Relaxed point defects in GeBeAlN3 (Cmc21)

Each is one defect in a periodic cell, named by the atoms that it adds and removes. Nearby atoms may have rearranged, and its site needn't be the most stable one. Unless it was free, the lattice is the bulk crystal's, which may come from another functional.

B in place of one Ge atom (Al16BBe16Ge15N48, charge -1), loosely relaxed in r2SCAN:
96
Lattice="3.0316 0 9.782 4.5474 -7.8111 -4.891 4.5474 7.8111 -4.891" pbc="T T T"
N 7.566 -0.925 -7.877
Ge 7.572 0.861 -7.314
N 9.059 -1.732 -5.545
N 5.871 -1.641 -5.489
N 6.051 3.367 -5.467
N 7.583 0.928 -5.442
Al 6.017 -3.481 -4.886
Ge 7.479 -0.856 -4.887
B 4.544 -0.839 -4.88
Be 6.037 1.732 -4.898
Be 9.093 1.787 -4.906
Al 4.546 4.243 -4.875
N 4.543 -0.922 -3.23
N 4.545 -6.068 -3.105
N 3.025 1.75 -3.101
N 6.065 1.75 -3.108
N 9.1 1.752 -3.102
N 3.027 -3.404 -3.018
N 6.058 -3.396 -3.025
N 7.578 -0.922 -3.007
N 4.544 4.416 -3.021
N 7.576 4.414 -3.027
Be 3.069 -1.774 -2.535
Be 6.017 -1.768 -2.538
Be 9.09 -1.791 -2.469
Ge 4.547 0.796 -2.521
Be 4.533 6.021 -2.451
Al 4.546 -4.255 -2.436
Al 7.573 -4.25 -2.438
Ge 7.575 0.858 -2.445
Ge 10.61 0.855 -2.427
Al 6.058 3.549 -2.429
Al 3.027 3.555 -2.424
N 9.096 -1.753 -0.666
N 3.04 -1.745 -0.678
N 6.05 -1.734 -0.689
N 6.063 -6.889 -0.561
N 4.55 -4.417 -0.578
N 7.576 -4.414 -0.578
N 1.51 0.923 -0.558
N 4.543 0.914 -0.605
N 7.587 0.933 -0.568
N 3.004 3.434 -0.568
N 6.063 3.406 -0.57
N 9.118 3.43 -0.567
N 10.607 0.92 -0.548
Al 3.025 -3.565 0.004
Al 9.1 -3.566 0.019
Al 6.061 -3.54 0.012
Ge 1.521 -0.862 0.003
Ge 4.548 -0.851 0.012
Ge 7.573 -0.853 -0.007
Ge 10.603 -0.863 0.025
Be 3.025 1.806 -0.035
Be 6.069 1.784 -0.026
Be 9.094 1.803 -0.002
Al 4.538 4.27 0.015
Al 7.588 4.271 0.018
Ge 6.063 6.951 0.006
N 7.574 -6.067 1.786
N 3.036 1.747 1.778
N 6.08 1.723 1.798
N 9.071 1.725 1.807
N 6.068 -3.381 1.875
N 9.092 -3.388 1.878
N 1.517 -0.925 1.888
N 4.553 -0.922 1.897
N 7.576 -0.934 1.856
N 4.553 4.408 1.871
N 7.578 4.415 1.872
N 6.062 6.887 1.886
Be 3.043 -1.789 2.436
Be 7.584 6.023 2.423
Al 7.578 -4.257 2.463
Al 4.553 -4.245 2.465
Be 6.126 -1.77 2.476
Be 9.03 -1.772 2.474
Ge 7.575 0.795 2.545
Ge 1.517 0.859 2.452
Ge 4.552 0.859 2.466
Al 6.07 3.537 2.46
Al 9.091 3.542 2.457
N 3.065 -1.733 4.235
N 7.575 6.061 4.236
N 7.575 -4.421 4.311
N 6.248 -1.644 4.293
N 4.541 0.929 4.339
N 6.07 3.365 4.318
N 7.575 0.716 4.417
Be 7.577 -6.014 4.877
Al 6.104 -3.483 4.902
Ge 4.644 -0.856 4.894
Be 6.087 1.729 4.886
Be 3.033 1.786 4.875
N 4.547 -0.923 6.777
Ge 4.547 0.855 7.344

B in place of one Ge atom (Al16BBe16Ge15N48, charge +1), loosely relaxed in r2SCAN:
96
Lattice="3.0316 0 9.782 4.5474 -7.8111 -4.891 4.5474 7.8111 -4.891" pbc="T T T"
N 7.572 -0.933 -7.865
Ge 7.573 0.842 -7.305
N 5.909 -1.649 -5.462
N 7.591 0.927 -5.428
N 6.1 3.394 -5.444
Be 4.573 -6.053 -4.893
Al 6.047 -3.501 -4.871
Ge 7.521 -0.866 -4.86
Be 9.14 1.794 -4.89
Al 4.549 4.229 -4.86
B 4.683 -0.955 -4.772
Be 6.447 1.962 -4.771
N 4.595 -0.945 -3.214
N 4.53 -6.062 -3.092
N 3.023 1.735 -3.124
N 6.096 1.756 -3.128
N 9.114 1.759 -3.091
N 3.031 -3.41 -3.024
N 6.065 -3.4 -3.019
N 7.6 -0.924 -2.989
N 4.554 4.412 -3.017
N 7.588 4.432 -3.017
Be 3.073 -1.767 -2.534
Be 6.048 -1.786 -2.511
Be 9.125 -1.802 -2.469
Ge 4.556 0.803 -2.545
Al 4.573 -4.255 -2.4
Al 7.579 -4.245 -2.424
Ge 7.603 0.853 -2.429
Ge 10.617 0.853 -2.411
Al 3.04 3.549 -2.424
Al 6.069 3.572 -2.414
Be 4.544 6.018 -2.447
N 9.131 -1.772 -0.682
N 3.055 -1.719 -0.695
N 6.053 -1.738 -0.697
N 6.046 -6.881 -0.558
N 7.57 -4.393 -0.56
N 4.554 0.931 -0.641
N 7.588 0.92 -0.562
N 3.016 3.428 -0.575
N 6.075 3.408 -0.567
N 9.09 3.392 -0.561
N 4.526 6.077 -0.65
N 4.554 -4.403 -0.549
N 1.512 0.921 -0.548
N 10.605 0.917 -0.524
Ge 7.6 -0.885 -0.065
Al 9.116 -3.576 0.017
Al 3.063 -3.49 0.021
Al 6.069 -3.52 0.035
Ge 1.525 -0.863 0.01
Ge 10.618 -0.876 0.033
Ge 4.565 -0.822 -0.01
Be 9.062 1.746 0.003
Be 3.026 1.813 -0.039
Be 6.059 1.788 -0.043
Al 4.545 4.261 0.021
Al 7.582 4.278 0.036
Ge 6.063 6.96 0.012
N 7.573 -6.062 1.801
N 7.605 -0.973 1.783
N 6.056 1.718 1.779
N 3.016 1.759 1.767
N 9.108 -3.396 1.878
N 6.07 -3.349 1.917
N 1.525 -0.922 1.892
N 4.564 -0.902 1.876
N 9.047 1.709 1.862
N 4.562 4.401 1.875
N 7.585 4.411 1.889
N 6.082 6.889 1.889
Be 3.054 -1.774 2.434
Be 6.136 -1.708 2.368
Ge 7.519 0.739 2.428
Be 7.585 6.02 2.436
Al 4.555 -4.237 2.467
Al 7.588 -4.248 2.454
Be 9.054 -1.787 2.456
Ge 1.512 0.861 2.454
Ge 4.514 0.876 2.452
Al 6.071 3.526 2.458
Al 9.078 3.54 2.487
N 3.081 -1.731 4.238
N 6.346 -1.126 4.17
N 7.587 6.048 4.242
N 7.605 -4.435 4.305
N 7.058 0.269 4.268
N 4.43 0.98 4.331
N 6.089 3.317 4.316
Ge 4.57 -0.77 4.917
Be 5.908 1.719 4.895
Be 2.986 1.808 4.88
Al 6.091 -3.8 4.992
N 4.564 -0.922 6.777
Ge 4.546 0.861 7.363

B in place of one Ge atom (Al16BBe16Ge15N48, atomic moments summing to 0.6 μB), loosely relaxed in r2SCAN:
96
Lattice="3.0316 0 9.782 4.5474 -7.8111 -4.891 4.5474 7.8111 -4.891" pbc="T T T"
N 7.559 -0.935 -7.867
Ge 7.57 0.848 -7.301
N 5.88 -1.804 -5.556
N 9.036 -1.73 -5.523
N 6.077 3.444 -5.465
N 7.542 0.912 -5.429
Be 4.549 -6.057 -4.89
Al 6.041 -3.59 -4.872
Ge 7.437 -0.869 -4.876
Be 9.091 1.764 -4.882
Be 6.081 1.855 -4.879
Al 4.546 4.265 -4.858
N 4.535 -0.029 -4.425
N 4.543 -6.071 -3.082
N 9.097 1.726 -3.089
N 3.013 1.779 -3.095
N 6.079 1.788 -3.096
N 3.031 -3.383 -3.012
N 6.068 -3.392 -3.002
N 7.556 -0.929 -2.993
N 4.543 4.426 -3.005
N 7.584 4.414 -2.989
Ge 4.549 0.696 -2.643
Be 9.115 -1.796 -2.457
Al 4.544 -4.258 -2.401
Al 7.597 -4.305 -2.427
Ge 10.61 0.837 -2.414
Ge 7.552 0.874 -2.429
Al 3.036 3.544 -2.413
Al 6.05 3.554 -2.401
Be 4.525 6.016 -2.429
Be 2.739 -1.921 -2.328
Be 6.361 -1.925 -2.33
N 9.082 -1.741 -0.652
N 4.542 -4.43 -0.557
N 7.58 -4.444 -0.574
N 3.024 -1.755 -0.644
N 6.087 -1.767 -0.648
N 4.556 0.937 -0.554
N 7.577 0.932 -0.551
N 3.023 3.4 -0.554
N 9.103 3.391 -0.557
N 6.062 -6.899 -0.536
N 1.519 0.91 -0.539
N 10.603 0.908 -0.533
N 6.063 3.422 -0.547
Al 6.069 -3.59 0.035
Al 9.082 -3.553 0.021
Ge 1.509 -0.856 0.049
Ge 10.602 -0.87 0.034
Ge 4.558 -0.831 -0.018
Ge 7.587 -0.833 0.034
Be 3.056 1.771 -0.034
Be 6.051 1.791 -0.025
Be 9.085 1.781 0.001
Al 4.535 4.269 0.026
Al 7.59 4.271 0.023
Ge 6.065 6.94 0.019
Al 3.041 -3.556 0.058
N 7.58 -6.1 1.798
N 3.037 1.719 1.792
N 6.075 1.74 1.803
N 9.084 1.731 1.808
N 6.072 -3.433 1.875
N 9.085 -3.414 1.871
N 1.514 -0.929 1.922
N 4.571 -0.948 1.88
N 7.577 -0.925 1.901
N 4.537 4.413 1.883
N 7.586 4.418 1.879
N 6.061 6.87 1.9
Be 6.096 -1.832 2.415
Be 9.052 -1.829 2.429
Be 7.556 6.017 2.436
Al 4.548 -4.274 2.478
Al 7.586 -4.295 2.47
Be 3.061 -1.794 2.456
Ge 4.564 0.835 2.458
Ge 7.572 0.844 2.528
Ge 1.517 0.852 2.481
Al 9.081 3.529 2.469
Al 6.063 3.556 2.461
N 6.242 -1.806 4.215
N 7.579 6.074 4.245
N 7.579 -4.475 4.329
N 3.093 -1.728 4.254
N 4.586 0.907 4.337
N 6.053 3.443 4.311
N 7.579 1.101 4.422
B 7.576 -1.259 4.624
Al 6.087 -3.589 4.905
Ge 4.693 -0.867 4.906
Be 3.042 1.757 4.892
Be 6.042 1.855 4.895
N 4.57 -0.935 6.791
Ge 4.575 0.862 7.362
